Relaxed structures: BaLa3As3S

In BaLa3As3S, every As atom was replaced by P or Sb. Each began in the structure of BaLa3As3S, and the atoms and the lattice relaxed within its symmetry.

BaLa3P3S (P-6m2), held on the lattice of BaLa3As3S, relaxed in PBE (VASP):
{"group": "P-6m2", "cell": {"a": 5.221, "c": 11.961}, "sites": [["Ba", "1d", "1/3", "2/3", 0.5], ["La", "1e", "2/3", "1/3", 0], ["La", "2g", 0, 0, 0.2485], ["P", "1a", 0, 0, 0], ["P", "2i", "2/3", "1/3", 0.2513], ["S", "1b", 0, 0, 0.5]]}
